Relaxed crystal structures

Ba2DyReO6 (Fm-3m), relaxed in r2SCAN:
{"group": "Fm-3m", "cell": {"a": 8.38}, "sites": [["Ba", "8c", 0.25, 0.25, 0.25], ["Dy", "4a", 0, 0, 0], ["Re", "4b", 0.5, 0.5, 0.5], ["O", "24e", 0.2656, 0, 0]]}
